Relaxed structures: P63/mmc Ti2InN(0001) on I4/mmm Nd2O2Te(103)

9 cells of Ti2InN(0001) on 2 of Nd2O2Te(103), with [4-510] along [010]; the film is strained by +0.7% and −3.0% in the plane and +0.9% along its normal. The learned potential PET-MAD placed the film on the substrate, for up to three pairs of terminations. DFT then relaxed up to 6 Å on each side of the interface, with the rest of the substrate held and the rest of the film rigid, and the same atoms of each slab alone.

The interface (18 In, 18 N, 28 Nd, 28 O, 14 Te and 36 Ti atoms), relaxed in r2SCAN+rVV10:
142
Lattice="-8.0912 0 0 -2.0228 -8.8423 0 0 0 48" pbc="T T F"
O -8.089 -4.859 7.457
O -4.044 -4.859 7.457
Nd -8.093 -7.117 8.171
Nd -4.047 -7.117 8.171
Nd -6.072 -3.977 8.178
Nd -2.027 -3.977 8.178
Te -8.097 -1.057 8.154
Te -4.051 -1.057 8.154
O -6.069 -6.2 8.934
O -2.023 -6.2 8.934
O -8.09 -7.539 10.445
O -4.045 -7.539 10.445
Te -8.091 -3.827 11.14
Te -4.045 -3.827 11.14
Nd -6.07 -0.994 11.074
Nd -2.025 -0.994 11.074
Nd -6.069 -6.673 11.294
Nd -2.023 -6.673 11.294
O -8.091 -0.091 11.93
O -4.046 -0.091 11.93
O -6.068 -1.464 13.448
O -2.023 -1.464 13.448
Nd -6.068 -3.699 14.12
Nd -2.023 -3.699 14.12
Te -8.091 -6.579 14.184
Te -4.046 -6.579 14.184
Nd -8.091 -0.616 14.248
Nd -4.046 -0.616 14.248
O -8.091 -2.852 14.92
O -4.046 -2.852 14.92
O -6.068 -4.24 16.391
O -2.023 -4.24 16.391
Nd -6.068 -6.476 17.063
Nd -2.023 -6.476 17.063
Te -6.068 -0.513 17.127
Te -2.023 -0.513 17.127
Nd -8.091 -3.393 17.191
Nd -4.046 -3.393 17.191
O -8.091 -5.628 17.862
O -4.046 -5.628 17.862
O -6.068 -7.016 19.334
O -2.023 -7.016 19.334
Nd -8.091 -0.41 20.005
Nd -4.046 -0.41 20.005
Nd -8.091 -6.169 20.133
Nd -4.046 -6.169 20.133
Te -6.068 -3.289 20.069
Te -2.023 -3.289 20.069
O -8.091 -8.405 20.805
O -4.046 -8.405 20.805
O -8.095 -0.92 22.297
O -4.047 -0.924 22.28
Nd -8.117 -3.183 22.957
Nd -4.047 -3.183 22.952
Te -6.029 -6.024 23.051
Nd -6.061 -0.084 23.072
Nd -2.034 -0.066 23.072
Te -1.996 -6.136 23.171
O -6.077 -2.302 23.714
O -2.031 -2.288 23.708
O -8.177 -3.793 25.21
O -4.031 -3.79 25.197
Nd -7.975 -6.07 25.855
Nd -3.899 -5.984 25.938
Nd -6.132 -2.917 25.961
Nd -2.077 -2.658 26.03
Te -5.948 -8.634 26.068
Te -7.975 -0.081 26.369
O -6.367 -4.968 27.346
O -1.535 -5.804 27.461
Ti -3.813 -8.623 28.683
Ti -8.968 -7.523 28.748
Ti -5.994 -6.585 28.69
Ti -8.296 -4.626 28.727
Ti -4.657 -0.78 28.696
Ti -3.01 -5.61 28.843
Ti -5.327 -3.738 28.814
Ti -7.64 -1.713 28.789
Ti -2.434 -2.669 28.965
N -5.509 -8.261 29.824
N -6.386 -0.386 29.816
N -2.591 -7.291 29.887
N -7.739 -6.281 29.881
N -4.831 -5.345 29.93
N -7.061 -3.342 29.897
N -1.88 -4.322 29.995
N -4.176 -2.355 29.958
N -1.22 -1.352 29.961
Ti -7.229 -7.941 30.979
Ti -4.32 -6.982 31.002
Ti -6.565 -4.995 31.029
Ti -8.759 -3.023 31.05
Ti -5.888 -2.014 31.009
Ti -2.971 -1.01 31.031
Ti -0.013 -0.056 31.012
Ti -9.457 -5.979 31.058
Ti -3.648 -4.013 31.065
In -3.775 -8.617 33.427
In -8.944 -7.635 33.427
In -6.022 -6.653 33.427
In -3.1 -5.67 33.427
In -8.27 -4.688 33.427
In -5.348 -3.705 33.427
In -2.426 -2.723 33.427
In -7.596 -1.74 33.427
In -4.674 -0.758 33.427
Ti -7.218 -7.953 35.792
Ti -4.296 -6.97 35.792
Ti -1.374 -5.988 35.792
Ti -6.544 -5.005 35.792
Ti -3.622 -4.023 35.792
Ti -0.7 -3.041 35.792
Ti -5.87 -2.058 35.792
Ti -2.948 -1.075 35.792
Ti -0.026 -0.093 35.792
N -5.495 -8.274 36.916
N -2.573 -7.291 36.916
N -7.742 -6.309 36.916
N -4.82 -5.326 36.916
N -1.898 -4.344 36.916
N -7.068 -3.361 36.916
N -4.146 -2.379 36.916
N -1.224 -1.396 36.916
N -6.394 -0.414 36.916
Ti -3.772 -8.594 38.038
Ti -8.941 -7.611 38.038
Ti -6.019 -6.629 38.038
Ti -3.098 -5.646 38.038
Ti -8.267 -4.664 38.038
Ti -5.345 -3.682 38.038
Ti -2.423 -2.699 38.038
Ti -7.593 -1.716 38.038
Ti -4.671 -0.734 38.038
In -7.223 -7.931 40.506
In -4.301 -6.949 40.506
In -1.379 -5.966 40.506
In -6.548 -4.984 40.506
In -3.627 -4.001 40.506
In -0.705 -3.019 40.506
In -5.874 -2.036 40.506
In -2.952 -1.054 40.506
In -0.03 -0.071 40.506

The strained slab of P63/mmc Ti2InN(0001) alone (18 In, 18 N and 36 Ti atoms), relaxed in r2SCAN+rVV10:
72
Lattice="-8.0912 0 0 -2.0228 -8.8423 0 0 0 25.6" pbc="T T F"
Ti -3.778 -8.536 6.933
Ti -8.948 -7.553 6.933
Ti -6.025 -6.571 6.933
Ti -3.104 -5.588 6.933
Ti -8.273 -4.606 6.932
Ti -5.351 -3.623 6.933
Ti -2.43 -2.641 6.933
Ti -7.599 -1.658 6.933
Ti -4.677 -0.676 6.933
N -5.498 -8.208 8.046
N -2.576 -7.225 8.046
N -7.745 -6.243 8.046
N -4.824 -5.26 8.046
N -1.902 -4.277 8.046
N -7.072 -3.296 8.046
N -4.149 -2.313 8.046
N -1.228 -1.331 8.046
N -6.397 -0.348 8.046
Ti -7.219 -7.881 9.16
Ti -4.297 -6.899 9.159
Ti -1.376 -5.917 9.16
Ti -6.545 -4.934 9.159
Ti -3.623 -3.951 9.159
Ti -0.702 -2.969 9.159
Ti -5.871 -1.987 9.16
Ti -2.949 -1.004 9.16
Ti -0.027 -0.021 9.159
In -3.773 -8.557 11.557
In -8.942 -7.575 11.557
In -6.021 -6.592 11.557
In -3.099 -5.61 11.557
In -8.268 -4.627 11.557
In -5.346 -3.645 11.557
In -2.424 -2.662 11.557
In -7.594 -1.68 11.557
In -4.672 -0.697 11.557
Ti -7.216 -7.893 13.922
Ti -4.295 -6.91 13.922
Ti -1.373 -5.928 13.922
Ti -6.542 -4.945 13.922
Ti -3.62 -3.963 13.922
Ti -0.698 -2.98 13.922
Ti -5.868 -1.998 13.922
Ti -2.946 -1.015 13.922
Ti -0.024 -0.033 13.922
N -5.493 -8.213 15.046
N -2.571 -7.231 15.046
N -7.74 -6.248 15.046
N -4.819 -5.266 15.046
N -1.897 -4.283 15.046
N -7.066 -3.301 15.046
N -4.144 -2.318 15.046
N -1.222 -1.336 15.046
N -6.392 -0.353 15.046
Ti -3.77 -8.534 16.169
Ti -8.94 -7.551 16.169
Ti -6.018 -6.569 16.169
Ti -3.096 -5.586 16.169
Ti -8.265 -4.604 16.169
Ti -5.343 -3.621 16.169
Ti -2.422 -2.639 16.169
Ti -7.591 -1.656 16.169
Ti -4.669 -0.674 16.169
In -7.221 -7.871 18.636
In -4.299 -6.888 18.636
In -1.377 -5.906 18.636
In -6.547 -4.923 18.636
In -3.625 -3.941 18.636
In -0.703 -2.958 18.636
In -5.872 -1.976 18.636
In -2.95 -0.993 18.636
In -0.029 -0.011 18.636

The interface (18 In, 18 N, 28 Nd, 28 O, 14 Te and 36 Ti atoms), relaxed in r2SCAN+rVV10:
142
Lattice="-8.0912 0 0 -2.0228 -8.8423 0 0 0 48" pbc="T T F"
O -8.089 -4.859 7.232
O -4.044 -4.859 7.232
Nd -8.093 -7.117 7.946
Nd -4.047 -7.117 7.946
Te -8.097 -1.057 7.929
Te -4.051 -1.057 7.929
Nd -6.072 -3.977 7.953
Nd -2.027 -3.977 7.953
O -6.069 -6.2 8.709
O -2.023 -6.2 8.709
O -8.09 -7.539 10.22
O -4.045 -7.539 10.22
Nd -6.07 -0.994 10.849
Nd -2.025 -0.994 10.849
Te -8.091 -3.827 10.915
Te -4.045 -3.827 10.915
Nd -6.069 -6.673 11.069
Nd -2.023 -6.673 11.069
O -8.091 -0.091 11.705
O -4.046 -0.091 11.705
O -6.068 -1.464 13.223
O -2.023 -1.464 13.223
Nd -6.068 -3.699 13.895
Nd -2.023 -3.699 13.895
Te -8.091 -6.579 13.959
Te -4.046 -6.579 13.959
Nd -8.091 -0.616 14.023
Nd -4.046 -0.616 14.023
O -8.091 -2.852 14.695
O -4.046 -2.852 14.695
O -6.068 -4.24 16.166
O -2.023 -4.24 16.166
Nd -6.068 -6.476 16.838
Nd -2.023 -6.476 16.838
Te -6.068 -0.513 16.902
Te -2.023 -0.513 16.902
Nd -8.091 -3.393 16.966
Nd -4.046 -3.393 16.966
O -8.091 -5.628 17.637
O -4.046 -5.628 17.637
O -6.068 -7.016 19.108
O -2.023 -7.016 19.108
Te -6.068 -3.289 19.844
Te -2.023 -3.289 19.844
Nd -8.091 -0.41 19.78
Nd -4.046 -0.41 19.78
Nd -8.091 -6.169 19.908
Nd -4.046 -6.169 19.908
O -8.091 -8.405 20.58
O -4.046 -8.405 20.58
O -4.039 -0.953 22.056
O -8.094 -0.944 22.066
Nd -8.086 -3.179 22.726
Te -6.068 -6.051 22.844
Te -2.035 -6.08 22.823
Nd -4.049 -3.184 22.753
Nd -6.06 -0.092 22.869
Nd -2.028 -0.094 22.863
O -6.067 -2.329 23.527
O -2.021 -2.336 23.547
O -8.061 -3.734 25
O -4.075 -3.713 25.052
Te -6.071 -8.812 25.748
Nd -8.086 -5.934 25.718
Nd -4.03 -5.939 25.738
Nd -2.002 -2.891 25.807
Nd -6.085 -2.83 25.814
Te -8.021 0 25.791
O -2.016 -5.146 26.331
O -6.061 -5.092 26.641
In -7.639 -0.143 28.85
In -6.721 -8.032 28.942
In -6.054 -5.047 28.86
In -8.339 -3.12 28.936
In -3.804 -7.014 29.06
In -8.957 -6.067 29.085
In -3.158 -4.069 29.091
In -5.369 -2.125 29.061
In -2.431 -1.163 29.09
Ti -5.006 -8.31 31.419
Ti -2.074 -7.337 31.423
Ti -7.229 -6.349 31.434
Ti -4.34 -5.361 31.449
Ti -1.398 -4.378 31.429
Ti -6.574 -3.405 31.414
Ti -0.712 -1.441 31.42
Ti -5.903 -0.447 31.396
Ti -3.652 -2.412 31.482
N -3.28 -8.641 32.557
N -8.44 -7.652 32.575
N -5.52 -6.676 32.578
N -2.606 -5.695 32.559
N -7.772 -4.713 32.566
N -4.86 -3.723 32.583
N -1.915 -2.739 32.576
N -7.085 -1.763 32.561
N -4.187 -0.771 32.57
Ti -6.723 -7.983 33.687
Ti -3.8 -7.002 33.684
Ti -8.974 -6.011 33.687
Ti -6.053 -5.029 33.702
Ti -3.125 -4.051 33.698
Ti -8.293 -3.067 33.694
Ti -5.384 -2.082 33.694
Ti -2.446 -1.097 33.693
Ti -7.622 -0.122 33.687
In -4.998 -8.281 36.079
In -2.076 -7.299 36.079
In -7.245 -6.316 36.079
In -4.323 -5.334 36.079
In -1.401 -4.351 36.079
In -6.571 -3.369 36.079
In -3.649 -2.386 36.079
In -0.727 -1.404 36.079
In -5.897 -0.421 36.079
Ti -6.718 -7.958 38.449
Ti -3.797 -6.975 38.449
Ti -8.966 -5.993 38.449
Ti -6.044 -5.01 38.449
Ti -3.122 -4.028 38.449
Ti -8.292 -3.045 38.449
Ti -5.37 -2.063 38.449
Ti -2.448 -1.08 38.449
Ti -7.617 -0.098 38.449
N -3.272 -8.619 39.555
N -8.441 -7.636 39.555
N -5.519 -6.654 39.555
N -2.597 -5.671 39.555
N -7.767 -4.689 39.555
N -4.845 -3.706 39.555
N -1.923 -2.724 39.555
N -7.093 -1.741 39.555
N -4.171 -0.759 39.555
Ti -4.995 -8.29 40.672
Ti -2.073 -7.308 40.672
Ti -7.243 -6.325 40.672
Ti -4.321 -5.343 40.672
Ti -1.399 -4.361 40.672
Ti -6.569 -3.378 40.672
Ti -3.647 -2.396 40.672
Ti -0.725 -1.413 40.672
Ti -5.894 -0.43 40.672

The strained slab of P63/mmc Ti2InN(0001) alone (18 In, 18 N and 36 Ti atoms), relaxed in r2SCAN+rVV10:
72
Lattice="-8.0912 0 0 -2.0228 -8.8423 0 0 0 25.6" pbc="T T F"
In -6.72 -8.017 6.959
In -3.798 -7.035 6.959
In -8.967 -6.052 6.959
In -6.045 -5.07 6.959
In -3.124 -4.087 6.959
In -8.293 -3.105 6.959
In -5.371 -2.122 6.959
In -2.449 -1.14 6.959
In -7.619 -0.157 6.959
Ti -4.992 -8.335 9.382
Ti -2.071 -7.353 9.382
Ti -7.24 -6.37 9.382
Ti -4.318 -5.388 9.382
Ti -1.396 -4.405 9.382
Ti -6.566 -3.423 9.382
Ti -3.644 -2.44 9.382
Ti -0.722 -1.458 9.382
Ti -5.892 -0.475 9.382
N -3.271 -8.657 10.533
N -8.44 -7.674 10.533
N -5.519 -6.692 10.533
N -2.597 -5.709 10.533
N -7.766 -4.727 10.533
N -4.844 -3.744 10.533
N -1.923 -2.762 10.533
N -7.092 -1.779 10.533
N -4.17 -0.797 10.533
Ti -6.719 -7.995 11.654
Ti -3.797 -7.012 11.654
Ti -8.966 -6.03 11.654
Ti -6.045 -5.047 11.654
Ti -3.123 -4.065 11.654
Ti -8.292 -3.082 11.654
Ti -5.37 -2.1 11.654
Ti -2.448 -1.117 11.654
Ti -7.618 -0.135 11.654
In -4.992 -8.303 14.042
In -2.07 -7.32 14.042
In -7.239 -6.338 14.042
In -4.317 -5.355 14.042
In -1.395 -4.373 14.042
In -6.565 -3.39 14.042
In -3.643 -2.408 14.042
In -0.721 -1.425 14.042
In -5.891 -0.443 14.042
Ti -6.713 -7.979 16.412
Ti -3.791 -6.997 16.412
Ti -8.96 -6.014 16.412
Ti -6.038 -5.032 16.412
Ti -3.116 -4.049 16.412
Ti -8.286 -3.067 16.412
Ti -5.364 -2.084 16.412
Ti -2.442 -1.102 16.412
Ti -7.612 -0.119 16.412
N -3.266 -8.64 17.517
N -8.435 -7.657 17.517
N -5.513 -6.675 17.517
N -2.591 -5.693 17.517
N -7.761 -4.71 17.517
N -4.839 -3.728 17.517
N -1.917 -2.745 17.517
N -7.086 -1.763 17.517
N -4.165 -0.78 17.517
Ti -4.989 -8.312 18.635
Ti -2.067 -7.329 18.635
Ti -7.237 -6.347 18.635
Ti -4.315 -5.364 18.635
Ti -1.393 -4.382 18.635
Ti -6.562 -3.399 18.635
Ti -3.641 -2.417 18.635
Ti -0.719 -1.434 18.635
Ti -5.888 -0.452 18.635
